Relaxed point defects in SmBi3O6 (Pa-3)

Each is one defect in a periodic cell, named by the atoms that it adds and removes. Nearby atoms may have rearranged, and its site needn't be the most stable one. Unless it was free, the lattice is the bulk crystal's, which may come from another functional.

One O vacancy (Bi24O47Sm8, charge +2), loosely relaxed in r2SCAN:
79
Lattice="11.2008 0 0 0 11.2008 0 0 0 11.2008" pbc="T T T"
Bi 2.825 5.341 0.135
Bi 2.788 10.922 0.154
Bi 5.78 2.822 0.33
Bi 11.009 8.435 0.315
O 7.364 4.113 1.067
O 9.436 9.709 1.051
O 1.406 3.788 1.165
O 4.193 9.316 1.222
O 3.752 1.214 1.418
O 10.06 1.607 1.402
O 1.927 6.811 1.449
O 6.685 7.291 1.505
O 4.124 4.609 1.675
O 1.492 10.235 1.752
O 6.82 1.357 1.87
O 10.002 7.007 1.905
Bi 5.308 0.12 2.815
Bi 10.879 0.132 2.753
Sm 8.406 2.764 2.762
Sm 2.822 2.854 2.766
Bi 0.389 5.778 2.803
Bi 5.891 5.784 2.83
Sm 8.376 8.411 2.835
Sm 2.782 8.453 2.831
O 1.038 1.634 3.504
O 4.414 7.112 3.717
O 7.107 10.189 3.924
O 9.941 4.211 4.011
O 1.069 7.352 4.138
O 4.503 1.645 4.169
O 9.432 1.281 4.283
O 7.378 6.849 4.32
O 7.023 3.667 4.373
O 1.705 4.157 4.536
O 9.761 9.289 4.475
O 3.857 9.818 4.645
Bi 0.015 2.876 5.127
Bi 5.522 8.42 5.326
Bi 8.418 10.911 5.498
Bi 2.779 0.195 5.634
Bi 8.392 5.249 5.584
Bi 5.717 2.788 5.849
Bi 2.801 5.868 5.754
Bi 11.058 8.324 5.94
O 7.252 1.497 6.662
O 9.442 7.007 6.738
O 4.304 7.416 6.868
O 1.855 9.9 6.912
O 10.044 3.939 7.009
O 3.669 4.367 7.058
O 6.722 9.491 7.06
O 3.842 1.057 7.268
O 6.908 4.361 7.312
O 1.497 6.636 7.299
O 10.016 9.778 7.53
Sm 8.391 2.793 8.364
Bi 10.882 5.419 8.369
Bi 5.327 5.545 8.402
Sm 2.793 8.375 8.392
Sm 8.392 8.366 8.409
Bi 5.919 11.018 8.376
Bi 0.289 11.063 8.382
Sm 3.007 2.818 8.587
O 1.134 3.975 9.136
O 4.429 9.738 9.289
O 9.766 1.024 9.427
O 7.056 6.651 9.497
O 4.627 3.882 9.729
O 1 9.572 9.699
O 7.406 10.038 9.748
O 9.307 4.406 9.761
O 7.017 1.906 9.984
O 9.774 7.497 10.034
O 3.93 7.058 10.131
O 1.754 1.481 10.224
Bi 0.149 2.771 10.88
Bi 5.471 8.395 10.911
Bi 8.438 0.317 11.041
Bi 8.378 5.896 11.078

One O vacancy (Bi24O47Sm8, charge +1, atomic moments summing to 0.6 μB), loosely relaxed in r2SCAN:
79
Lattice="11.2008 0 0 0 11.2008 0 0 0 11.2008" pbc="T T T"
Bi 2.81 5.328 0.145
Bi 2.793 10.903 0.141
Bi 5.774 2.822 0.333
Bi 11.039 8.421 0.308
O 9.459 9.713 1.04
O 7.364 4.118 1.061
O 1.405 3.761 1.173
O 4.194 9.321 1.218
O 3.745 1.207 1.416
O 10.088 1.634 1.422
O 1.907 6.803 1.447
O 6.681 7.293 1.484
O 4.119 4.602 1.685
O 1.471 10.198 1.707
O 6.819 1.384 1.879
O 9.983 6.996 1.902
Bi 5.291 0.142 2.826
Bi 10.88 0.129 2.757
Sm 2.819 2.843 2.785
Sm 8.431 2.795 2.783
Bi 0.34 5.749 2.826
Bi 5.906 5.777 2.82
Sm 8.378 8.41 2.822
Sm 2.776 8.45 2.83
O 1.115 1.531 3.559
O 4.416 7.093 3.696
O 7.09 10.177 3.925
O 9.84 4.38 3.983
O 4.534 1.717 4.144
O 1.052 7.338 4.135
O 9.402 1.253 4.252
O 7.395 6.844 4.273
O 7.024 3.677 4.393
O 1.716 4.145 4.536
O 9.767 9.292 4.452
O 3.835 9.794 4.608
Bi 0.065 2.826 5.175
Bi 5.483 8.436 5.301
Bi 8.417 5.253 5.53
Bi 8.41 10.907 5.491
Bi 2.753 0.265 5.705
Bi 2.798 5.875 5.745
Bi 5.727 2.793 5.874
Bi 11.059 8.342 5.927
O 7.271 1.482 6.656
O 9.467 7.033 6.701
O 4.291 7.405 6.852
O 10.054 3.932 7.013
O 3.671 4.37 7.043
O 1.878 9.937 6.974
O 6.703 9.507 7.052
O 3.955 1.055 7.304
O 1.491 6.634 7.293
O 6.87 4.303 7.378
O 10.016 9.78 7.519
Sm 8.396 2.789 8.368
Bi 10.878 5.43 8.359
Bi 5.316 5.508 8.409
Sm 2.801 8.36 8.41
Sm 8.387 8.377 8.393
Bi 5.915 11.039 8.374
Bi 0.312 11.062 8.387
Sm 2.955 2.813 8.548
O 1.143 4.039 9.188
O 4.428 9.746 9.287
O 9.749 1.044 9.452
O 7.054 6.659 9.49
O 4.581 3.855 9.724
O 1.049 9.506 9.715
O 9.311 4.405 9.766
O 7.435 10.027 9.756
O 7.01 1.903 9.995
O 9.778 7.501 10.013
O 3.93 7.061 10.143
O 1.738 1.474 10.194
Bi 0.142 2.775 10.875
Bi 5.475 8.398 10.907
Bi 8.43 0.316 11.052
Bi 8.38 5.903 11.073

One Sm vacancy (Bi24O48Sm7, charge -3), relaxed in r2SCAN:
79
Lattice="11.2008 0 0 0 11.2008 0 0 0 11.2008" pbc="T T T"
Bi 2.708 5.436 0.075
Bi 2.828 10.905 0.096
Bi 11.073 8.389 0.29
Bi 5.638 2.864 0.355
O 4.188 1.061 1.02
O 9.454 9.652 1.013
O 1.026 4.184 1.068
O 7.394 4.16 1.061
O 4.135 9.201 1.13
O 4.361 5 1.304
O 1.879 6.9 1.405
O 10.239 1.785 1.536
O 6.7 7.32 1.474
O 1.538 10.233 1.774
O 6.903 1.411 1.878
O 10.063 6.943 1.858
Bi 5.441 0.075 2.702
Sm 8.466 2.837 2.747
Bi 5.859 5.76 2.711
Bi 10.905 0.096 2.822
Sm 8.433 8.343 2.778
Sm 2.753 8.462 2.829
Bi 0.354 5.635 2.862
O 4.427 7.077 3.67
O 9.686 4.61 3.802
O 7.129 10.04 3.817
O 9.204 1.135 4.129
O 1.068 1.003 4.189
O 7.498 6.831 4.232
O 1.071 7.392 4.155
O 4.988 1.312 4.345
O 7.079 3.671 4.426
O 9.84 9.349 4.371
O 3.801 9.689 4.602
O 1.318 4.349 4.98
Bi 5.433 8.414 5.282
Bi 0.08 2.705 5.43
Bi 8.41 5.286 5.43
Bi 8.36 10.852 5.417
Bi 2.862 0.354 5.628
Bi 2.719 5.853 5.748
Bi 5.755 2.711 5.852
Bi 11.108 8.396 5.892
O 9.486 7.11 6.634
O 7.317 1.472 6.692
O 4.23 7.497 6.821
O 1.408 1.882 6.898
O 1.859 10.06 6.93
O 10.045 3.806 7.121
O 3.672 4.427 7.08
O 6.636 9.488 7.106
O 1.472 6.698 7.298
O 4.164 1.069 7.389
O 6.827 4.225 7.497
O 9.965 9.845 7.474
Bi 10.852 5.415 8.345
Sm 2.778 8.428 8.333
Sm 8.344 2.777 8.429
Bi 5.286 5.429 8.408
Sm 8.386 8.388 8.382
Bi 0.295 11.072 8.385
Bi 5.898 11.104 8.394
Sm 2.836 2.749 8.462
O 1.138 4.141 9.203
O 4.381 9.826 9.331
O 9.653 1.012 9.453
O 7.106 6.636 9.485
O 1.012 9.45 9.646
O 4.607 3.805 9.689
O 9.337 4.383 9.822
O 7.476 9.963 9.845
O 3.803 7.128 10.037
O 9.842 7.477 9.959
O 6.944 1.865 10.063
O 1.788 1.546 10.241
Bi 5.413 8.35 10.844
Bi 0.103 2.829 10.905
Bi 8.391 0.294 11.071
Bi 8.397 5.899 11.099

One Sm vacancy (Bi24O48Sm7, charge -2, atomic moments summing to 0.9 μB), loosely relaxed in r2SCAN:
79
Lattice="11.2008 0 0 0 11.2008 0 0 0 11.2008" pbc="T T T"
Bi 2.711 5.44 0.086
Bi 2.829 10.908 0.099
Bi 5.635 2.867 0.337
Bi 11.078 8.389 0.282
O 4.192 1.074 1.01
O 9.459 9.642 1.013
O 7.387 4.162 1.059
O 0.777 4.271 1.124
O 4.139 9.191 1.138
O 4.383 5.013 1.281
O 1.889 6.878 1.437
O 10.199 1.752 1.467
O 6.715 7.311 1.477
O 1.553 10.235 1.784
O 6.926 1.389 1.86
O 10.076 6.94 1.888
Bi 5.448 0.074 2.696
Sm 8.468 2.836 2.727
Bi 5.863 5.761 2.723
Bi 10.908 0.087 2.813
Sm 8.436 8.349 2.783
Sm 2.767 8.468 2.835
Bi 0.339 5.636 2.859
O 9.726 4.619 3.749
O 4.424 7.072 3.678
O 7.127 10.04 3.814
O 9.222 1.15 4.122
O 1.014 7.349 4.15
O 1.062 1.013 4.173
O 7.493 6.834 4.245
O 5.006 1.311 4.346
O 7.125 3.669 4.424
O 9.854 9.372 4.369
O 3.794 9.679 4.614
O 1.3 4.375 4.879
Bi 5.437 8.411 5.296
Bi 0.081 2.706 5.402
Bi 8.438 5.293 5.425
Bi 8.358 10.869 5.41
Bi 2.879 0.362 5.624
Bi 5.774 2.716 5.839
Bi 2.724 5.85 5.751
Bi 11.09 8.416 5.903
O 9.489 7.136 6.634
O 7.318 1.473 6.702
O 4.226 7.476 6.828
O 1.416 1.905 6.876
O 1.875 10.076 6.951
O 10.04 3.823 7.109
O 3.663 4.421 7.073
O 6.645 9.482 7.108
O 1.45 6.685 7.292
O 4.164 1.066 7.381
O 6.857 4.269 7.466
O 9.973 9.863 7.476
Sm 2.767 8.418 8.336
Sm 8.337 2.79 8.421
Bi 5.299 5.431 8.402
Bi 10.857 5.413 8.355
Sm 8.389 8.392 8.408
Bi 0.333 11.082 8.381
Bi 5.891 11.085 8.402
Sm 2.838 2.748 8.457
O 1.122 4.115 9.209
O 4.385 9.779 9.334
O 9.731 1.117 9.537
O 7.12 6.609 9.498
O 4.617 3.799 9.677
O 1.015 9.457 9.656
O 9.382 4.328 9.869
O 7.479 9.97 9.853
O 9.855 7.468 9.962
O 6.95 1.861 10.053
O 3.749 7.083 10.069
O 1.752 1.53 10.237
Bi 0.036 2.803 10.878
Bi 5.401 8.315 10.853
Bi 8.389 0.309 11.1
Bi 8.412 5.877 11.12

One Bi vacancy (Bi23O48Sm8, charge -3), relaxed in r2SCAN:
79
Lattice="11.2008 0 0 0 11.2008 0 0 0 11.2008" pbc="T T T"
Bi 2.768 10.889 0.055
Bi 2.662 5.22 0.164
Bi 5.708 2.848 0.324
Bi 11.083 8.423 0.34
O 7.286 4.156 1.082
O 9.47 9.712 1.068
O 4.262 9.292 1.24
O 3.672 1.261 1.343
O 1.834 6.88 1.373
O 9.885 1.551 1.476
O 1.367 4.08 1.522
O 6.643 7.285 1.49
O 4.187 4.515 1.673
O 1.412 10.111 1.705
O 6.746 1.449 1.924
O 10.005 7.021 1.866
Bi 10.828 0.126 2.767
Bi 5.241 0.165 2.798
Sm 2.753 2.844 2.799
Sm 8.423 2.8 2.759
Bi 0.353 5.731 2.847
Bi 5.902 5.689 2.776
Sm 2.789 8.444 2.793
Sm 8.371 8.395 2.771
O 1.135 1.457 3.635
O 4.388 6.99 3.727
O 9.733 4.472 3.91
O 7.04 10.151 3.858
O 4.51 1.73 4.118
O 7.534 6.755 4.185
O 1.22 7.348 4.185
O 9.297 1.213 4.268
O 6.994 3.733 4.412
O 9.752 9.278 4.394
O 3.915 9.735 4.545
O 1.686 4.149 4.598
Bi 0.106 2.815 5.291
Bi 5.463 8.419 5.276
Bi 8.423 5.255 5.465
Bi 8.362 10.87 5.484
Bi 2.816 0.315 5.723
Bi 2.774 5.961 5.706
Bi 5.738 2.762 5.953
Bi 11.036 8.413 5.963
O 9.474 7.06 6.643
O 7.351 1.457 6.707
O 1.425 1.878 6.775
O 4.183 7.536 6.788
O 3.83 4.395 6.934
O 1.933 10.04 7.04
O 10.235 3.82 7.118
O 6.619 9.5 7.077
O 4.198 1.046 7.193
O 1.467 6.721 7.28
O 9.963 9.795 7.418
O 6.811 4.155 7.508
Sm 2.779 2.797 8.433
Bi 5.274 5.425 8.406
Sm 2.762 8.388 8.421
Sm 8.406 8.407 8.4
Bi 5.929 11.059 8.426
Bi 0.384 0.005 8.488
Sm 8.487 2.749 8.45
Bi 10.952 5.392 8.456
O 1.4 4.347 9.283
O 9.669 0.935 9.446
O 4.377 9.824 9.357
O 7.066 6.668 9.505
O 1.981 1.145 9.749
O 4.565 3.849 9.703
O 9.25 4.467 9.715
O 1.045 9.503 9.722
O 7.419 9.957 9.793
O 7.049 1.933 10.044
O 9.794 7.495 10
O 3.84 7.094 10.113
Bi 5.449 8.348 10.88
Bi 8.408 5.92 11.042
Bi 8.464 0.349 11.112

One Bi vacancy (Bi23O48Sm8, charge -2, atomic moments summing to 0.9 μB), loosely relaxed in r2SCAN:
79
Lattice="11.2008 0 0 0 11.2008 0 0 0 11.2008" pbc="T T T"
Bi 2.771 10.846 0.059
Bi 2.664 5.218 0.163
Bi 5.713 2.842 0.314
Bi 11.047 8.406 0.354
O 7.281 4.159 1.079
O 4.164 9.337 1.143
O 9.459 9.721 1.087
O 3.672 1.206 1.306
O 1.825 6.881 1.368
O 9.902 1.549 1.485
O 1.363 4.075 1.512
O 6.598 7.324 1.496
O 4.179 4.5 1.671
O 1.436 10.168 1.667
O 6.756 1.444 1.918
O 9.994 7.015 1.862
Bi 10.823 0.129 2.772
Bi 5.266 0.157 2.796
Sm 2.743 2.821 2.779
Sm 8.425 2.808 2.752
Bi 0.354 5.711 2.838
Bi 5.887 5.692 2.765
Sm 2.777 8.419 2.814
Sm 8.364 8.395 2.787
O 1.133 1.449 3.652
O 4.375 7.003 3.713
O 9.742 4.466 3.907
O 7.037 10.164 3.887
O 4.514 1.713 4.089
O 7.523 6.752 4.178
O 1.234 7.332 4.186
O 9.309 1.194 4.259
O 7.005 3.732 4.404
O 9.756 9.287 4.398
O 3.906 9.73 4.542
O 1.7 4.145 4.582
Bi 0.116 2.816 5.296
Bi 5.462 8.428 5.287
Bi 8.427 5.257 5.457
Bi 8.367 10.875 5.49
Bi 2.812 0.314 5.725
Bi 2.768 5.956 5.704
Bi 5.742 2.761 5.936
Bi 11.038 8.402 5.965
O 9.46 7.078 6.648
O 7.341 1.447 6.703
O 1.419 1.865 6.794
O 4.184 7.536 6.794
O 3.812 4.381 6.943
O 10.241 3.832 7.118
O 6.595 9.51 7.098
O 1.924 10.042 7.051
O 4.199 1.058 7.189
O 1.465 6.726 7.28
O 6.81 4.149 7.491
O 10.027 9.78 7.479
Sm 2.804 2.803 8.422
Sm 8.491 2.757 8.44
Bi 5.28 5.422 8.399
Sm 2.776 8.384 8.42
Sm 8.392 8.412 8.4
Bi 5.918 11.094 8.433
Bi 10.962 5.384 8.464
Bi 0.385 11.179 8.49
O 1.403 4.318 9.286
O 9.676 0.932 9.427
O 4.325 9.902 9.44
O 7.053 6.69 9.506
O 4.57 3.852 9.703
O 9.24 4.477 9.714
O 2.064 1.089 9.794
O 1.125 9.55 9.79
O 7.409 9.967 9.797
O 7.049 1.932 10.03
O 9.785 7.509 10.008
O 3.866 7.093 10.085
Bi 5.462 8.351 10.852
Bi 8.394 5.919 11.041
Bi 8.473 0.352 11.101

One interstitial O atom (Bi24O49Sm8, charge -2), loosely relaxed in r2SCAN:
81
Lattice="11.2008 0 0 0 11.2008 0 0 0 11.2008" pbc="T T T"
Bi 2.788 5.287 0.141
Bi 2.586 11.016 0.197
Bi 11.113 8.375 0.321
Bi 5.698 2.853 0.356
O 9.594 9.728 1.032
O 7.27 4.222 1.147
O 1.238 1.238 1.24
O 3.961 1.247 1.233
O 1.232 3.962 1.251
O 4.225 9.306 1.289
O 9.857 1.849 1.382
O 1.948 6.76 1.492
O 6.661 7.356 1.487
O 4.089 4.402 1.669
O 6.764 1.484 1.939
O 10.033 7.024 1.854
O 1.379 9.856 1.85
Bi 11.018 0.195 2.588
Sm 2.651 2.65 2.656
Bi 5.288 0.139 2.785
Sm 8.37 2.862 2.823
Bi 5.94 5.702 2.777
Sm 8.421 8.433 2.75
Bi 0.353 5.7 2.861
Sm 2.826 8.369 2.863
O 7.121 10.185 3.832
O 4.376 6.893 3.872
O 1.253 1.226 3.965
O 9.719 4.554 3.95
O 4.399 1.664 4.087
O 7.545 6.759 4.111
O 9.3 1.288 4.23
O 1.15 7.269 4.223
O 6.893 3.871 4.372
O 1.663 4.086 4.399
O 9.815 9.302 4.384
O 3.942 9.719 4.555
Bi 0.135 2.783 5.285
Bi 5.47 8.403 5.306
Bi 8.428 10.93 5.411
Bi 8.397 5.307 5.47
Bi 2.857 0.356 5.699
Bi 2.778 5.939 5.701
Bi 5.702 2.775 5.941
Bi 11.056 8.395 5.927
O 9.464 7.077 6.617
O 7.356 1.487 6.669
O 1.481 1.939 6.766
O 4.112 7.542 6.755
O 3.872 4.372 6.891
O 1.856 10.035 7.027
O 10.192 3.825 7.123
O 6.611 9.465 7.08
O 4.223 1.158 7.27
O 1.487 6.663 7.352
O 6.758 4.115 7.541
O 9.99 9.774 7.478
Sm 2.858 2.828 8.37
Sm 8.431 2.753 8.422
Bi 10.932 5.407 8.424
Bi 5.307 5.469 8.4
Sm 2.751 8.42 8.43
Sm 8.387 8.39 8.389
Bi 0.324 11.113 8.375
Bi 5.922 11.06 8.394
O 1.287 4.229 9.307
O 4.381 9.817 9.302
O 7.073 6.614 9.465
O 9.725 1.031 9.585
O 4.558 3.941 9.716
O 1.025 9.58 9.722
O 9.299 4.388 9.813
O 7.484 9.998 9.766
O 1.849 1.379 9.856
O 7.026 1.854 10.036
O 9.765 7.491 9.994
O 3.828 7.124 10.193
Bi 5.407 8.432 10.931
Bi 0.195 2.589 11.02
Bi 8.377 0.322 11.11
Bi 8.394 5.928 11.058

One interstitial Sm atom (Bi24O48Sm9, charge +3), loosely relaxed in r2SCAN:
81
Lattice="11.2008 0 0 0 11.2008 0 0 0 11.2008" pbc="T T T"
Bi 8.453 0.274 0.085
Bi 2.815 5.104 0.067
Bi 5.829 2.789 0.284
Bi 0.084 8.455 0.272
O 7.419 4.125 0.981
O 4.158 9.211 1.08
O 1.461 7.072 1.179
Sm 1.313 1.313 1.318
O 1.694 3.577 1.269
O 1.485 10.154 1.418
O 7.071 1.188 1.462
O 10.151 1.421 1.48
O 6.707 7.164 1.5
O 3.581 1.263 1.691
O 8.983 10.039 1.672
O 4.104 4.838 1.803
O 9.822 6.939 2.093
Sm 8.515 2.759 2.686
Bi 5.106 0.069 2.817
Bi 0.285 5.83 2.792
Sm 2.688 8.517 2.756
Bi 5.796 5.805 2.889
Sm 8.19 8.318 2.96
Bi 10.436 10.946 3.045
Sm 3.105 3.106 3.106
O 1.266 1.689 3.583
O 4.38 7.246 3.621
O 10.058 4.155 3.744
O 4.838 1.805 4.101
O 0.994 7.421 4.125
O 3.744 10.064 4.148
O 9.209 1.082 4.153
O 6.815 9.949 4.161
O 7.243 3.623 4.379
O 9.649 9.303 4.492
O 7 7.094 4.57
O 1.799 4.102 4.839
Bi 0.064 2.814 5.105
Bi 5.469 8.489 5.277
Bi 8.487 5.273 5.471
Bi 8.213 10.841 5.693
Bi 2.789 0.286 5.827
Bi 5.802 2.888 5.796
Bi 2.889 5.795 5.799
Bi 11.132 8.463 5.928
O 7.163 1.5 6.704
O 9.946 4.156 6.814
O 9.576 7.162 6.792
O 2.071 9.817 6.921
O 7.092 4.567 7.003
O 1.181 1.464 7.069
O 4.564 7.002 7.087
O 3.621 4.378 7.245
O 1.499 6.706 7.156
O 6.795 9.577 7.162
O 4.122 0.989 7.425
O 9.889 10.057 7.41
Sm 8.318 2.955 8.192
Bi 10.841 5.691 8.213
Sm 2.953 8.191 8.315
Bi 0.275 0.082 8.454
Sm 2.756 2.685 8.517
Bi 5.268 5.467 8.486
Sm 8.472 8.468 8.468
Bi 5.927 11.126 8.467
O 10.035 1.663 8.992
O 1.079 4.16 9.217
O 4.489 9.643 9.295
O 9.296 4.489 9.646
O 7.164 6.789 9.583
O 6.93 2.077 9.819
O 4.148 6.812 9.94
O 10.068 7.396 9.884
O 1.666 8.993 10.035
O 4.15 3.747 10.06
O 7.395 9.884 10.062
O 1.418 1.484 10.156
Bi 10.947 3.043 10.442
Bi 5.689 8.21 10.838
Bi 3.046 10.44 10.949
Bi 8.466 5.926 11.129

One interstitial Bi atom (Bi25O48Sm8, charge +5), loosely relaxed in r2SCAN:
81
Lattice="11.2008 0 0 0 11.2008 0 0 0 11.2008" pbc="T T T"
Bi 8.47 0.227 0.034
Bi 2.862 5.159 0.002
Bi 0.025 8.467 0.225
Bi 5.879 2.745 0.283
O 7.441 4.108 0.962
O 4.102 9.243 1.062
O 1.441 7.158 1.178
O 1.595 3.509 1.342
O 7.159 1.185 1.449
Bi 1.4 1.396 1.4
O 1.493 10.427 1.393
O 10.429 1.388 1.485
O 6.671 7.167 1.494
O 3.512 1.342 1.596
O 9.031 10.057 1.676
O 4.038 4.871 1.801
O 9.812 6.962 2.016
Sm 8.536 2.773 2.708
Bi 0.282 5.881 2.746
Sm 2.707 8.543 2.768
Bi 5.155 0.007 2.864
Bi 5.763 5.817 2.878
Sm 8.182 8.328 2.921
Sm 3.143 3.148 3.145
Bi 10.499 10.893 3.062
O 1.34 1.598 3.512
O 4.347 7.256 3.632
O 10.063 4.17 3.773
O 4.859 1.799 4.047
O 9.245 1.067 4.102
O 0.967 7.445 4.106
O 6.748 9.998 4.088
O 3.773 10.069 4.163
O 7.25 3.633 4.35
O 9.598 9.257 4.509
O 6.995 7.092 4.555
O 1.795 4.046 4.864
Bi 0.003 2.863 5.152
Bi 5.459 8.465 5.298
Bi 8.459 5.299 5.461
Bi 8.206 10.842 5.653
Bi 5.812 2.876 5.77
Bi 2.888 5.759 5.813
Bi 2.747 0.284 5.882
Bi 11.115 8.43 5.907
O 7.166 1.492 6.677
O 9.995 4.085 6.751
O 9.568 7.129 6.811
O 2.017 9.805 6.947
O 7.09 4.555 6.999
O 4.554 6.993 7.094
O 6.812 9.567 7.126
O 1.182 1.445 7.154
O 1.499 6.669 7.155
O 3.637 4.34 7.253
O 9.867 10.111 7.407
O 4.107 0.967 7.452
Sm 8.33 2.918 8.183
Bi 10.845 5.647 8.202
Sm 2.917 8.179 8.326
Sm 8.454 8.452 8.449
Bi 5.912 11.107 8.439
Bi 0.225 0.032 8.469
Sm 2.773 2.705 8.545
Bi 5.303 5.458 8.464
O 10.054 1.667 9.042
O 1.063 4.101 9.247
O 4.506 9.592 9.256
O 9.259 4.508 9.593
O 7.127 6.809 9.562
O 6.953 2.022 9.809
O 10.098 7.399 9.873
O 4.084 6.75 10.003
O 4.165 3.774 10.072
O 1.668 9.033 10.054
O 7.404 9.875 10.101
O 1.39 1.485 10.431
Bi 10.893 3.058 10.506
Bi 5.649 8.205 10.843
Bi 3.057 10.499 10.89
Bi 8.435 5.91 11.104

One interstitial Bi atom (Bi25O48Sm8, charge +3), loosely relaxed in r2SCAN:
81
Lattice="11.2008 0 0 0 11.2008 0 0 0 11.2008" pbc="T T T"
Bi 2.857 5.168 0.005
Bi 8.403 0.341 0.094
Bi 5.763 2.786 0.258
Bi 0.092 8.405 0.336
O 7.328 4.128 0.991
O 4.182 9.152 1.107
O 1.504 6.989 1.155
Bi 1.416 1.406 1.412
O 1.715 3.566 1.353
O 6.983 1.166 1.504
O 9.968 1.55 1.486
O 6.714 7.228 1.483
O 1.495 9.975 1.537
O 8.98 10.071 1.634
O 3.574 1.352 1.706
O 4.119 4.876 1.761
O 9.85 6.946 2.056
Sm 8.413 2.801 2.705
Bi 0.261 5.766 2.79
Bi 5.856 5.789 2.831
Sm 2.706 8.415 2.795
Bi 5.163 0.014 2.863
Sm 8.235 8.335 2.927
Bi 10.405 11.056 2.97
Sm 3.168 3.178 3.174
O 1.359 1.71 3.572
O 4.407 7.139 3.7
O 9.971 4.202 3.783
O 4.857 1.767 4.12
O 1.005 7.332 4.123
O 6.801 9.986 4.094
O 9.149 1.112 4.173
O 3.777 9.977 4.2
O 7.134 3.699 4.409
O 9.691 9.364 4.431
O 7.08 7.088 4.546
O 1.758 4.122 4.875
Bi 0.007 2.857 5.169
Bi 5.499 8.436 5.284
Bi 8.433 5.275 5.499
Bi 8.219 10.849 5.671
Bi 2.781 0.259 5.762
Bi 2.832 5.857 5.787
Bi 5.781 2.831 5.86
Bi 11.083 8.488 5.916
O 7.222 1.481 6.709
O 9.976 4.076 6.795
O 9.551 7.179 6.773
O 2.033 9.845 6.936
O 1.149 1.506 6.991
O 3.699 4.407 7.142
O 7.082 4.536 7.083
O 4.543 7.08 7.085
O 1.484 6.71 7.228
O 6.785 9.543 7.173
O 4.12 0.998 7.327
O 9.908 10.04 7.356
Sm 8.333 2.918 8.236
Bi 10.847 5.668 8.215
Sm 2.92 8.235 8.331
Bi 0.336 0.09 8.412
Sm 2.792 2.701 8.416
Bi 5.277 5.495 8.438
Sm 8.481 8.47 8.473
Bi 5.919 11.073 8.483
O 10.063 1.624 8.999
O 1.106 4.18 9.156
O 4.434 9.681 9.346
O 7.184 6.772 9.556
O 9.347 4.429 9.684
O 6.936 2.037 9.846
O 10.055 7.344 9.892
O 1.545 1.495 9.984
O 4.196 3.783 9.969
O 4.082 6.798 9.981
O 7.353 9.898 10.033
O 1.63 8.986 10.066
Bi 11.052 2.972 10.415
Bi 5.673 8.215 10.846
Bi 8.49 5.911 11.082
Bi 2.976 10.406 11.05

One interstitial Bi atom (Bi25O48Sm8, charge +4, atomic moments summing to 0.9 μB), loosely relaxed in r2SCAN:
81
Lattice="11.2008 0 0 0 11.2008 0 0 0 11.2008" pbc="T T T"
Bi 2.847 5.157 0.017
Bi 8.441 0.27 0.06
Bi 5.832 2.767 0.277
Bi 0.055 8.442 0.269
O 7.399 4.117 0.972
O 4.152 9.204 1.089
O 1.469 7.086 1.166
O 1.64 3.553 1.326
Bi 1.378 1.377 1.382
O 7.085 1.174 1.475
O 10.205 1.461 1.505
O 6.686 7.18 1.49
O 1.516 10.207 1.467
O 3.553 1.316 1.647
O 9.017 10.052 1.667
O 4.068 4.854 1.792
O 9.826 6.952 2.035
Sm 8.498 2.774 2.697
Bi 0.277 5.834 2.768
Sm 2.7 8.5 2.769
Bi 5.156 0.02 2.853
Bi 5.798 5.803 2.871
Sm 8.193 8.333 2.925
Bi 10.461 10.954 3.041
Sm 3.143 3.145 3.145
O 1.317 1.641 3.558
O 4.368 7.22 3.647
O 10.027 4.194 3.786
O 9.205 1.094 4.147
O 4.848 1.792 4.076
O 0.979 7.405 4.115
O 6.779 9.994 4.098
O 3.786 10.03 4.189
O 7.216 3.65 4.366
O 7.026 7.08 4.545
O 9.63 9.287 4.48
O 1.786 4.073 4.85
Bi 0.017 2.847 5.154
Bi 5.471 8.457 5.293
Bi 8.454 5.292 5.473
Bi 8.213 10.844 5.667
Bi 2.767 0.276 5.833
Bi 5.802 2.873 5.802
Bi 2.882 5.791 5.798
Bi 11.109 8.446 5.909
O 7.181 1.49 6.689
O 9.992 4.093 6.78
O 9.564 7.152 6.789
O 2.029 9.821 6.94
O 7.081 4.544 7.033
O 1.169 1.47 7.083
O 4.543 7.023 7.084
O 6.796 9.563 7.147
O 3.652 4.358 7.215
O 1.495 6.683 7.166
O 4.115 0.979 7.403
O 9.879 10.089 7.403
Sm 8.336 2.921 8.197
Bi 10.845 5.66 8.206
Sm 2.918 8.191 8.33
Bi 0.268 0.058 8.444
Sm 2.771 2.695 8.501
Bi 5.293 5.469 8.459
Sm 8.469 8.468 8.465
Bi 5.912 11.101 8.451
O 10.051 1.66 9.032
O 1.09 4.15 9.205
O 4.476 9.624 9.28
O 9.285 4.481 9.627
O 7.148 6.791 9.558
O 6.946 2.034 9.825
O 10.078 7.394 9.885
O 4.186 3.785 10.031
O 4.087 6.778 9.997
O 1.662 9.024 10.05
O 7.392 9.887 10.079
O 1.461 1.511 10.21
Bi 10.957 3.041 10.468
Bi 5.661 8.21 10.84
Bi 3.039 10.463 10.956
Bi 8.451 5.915 11.099
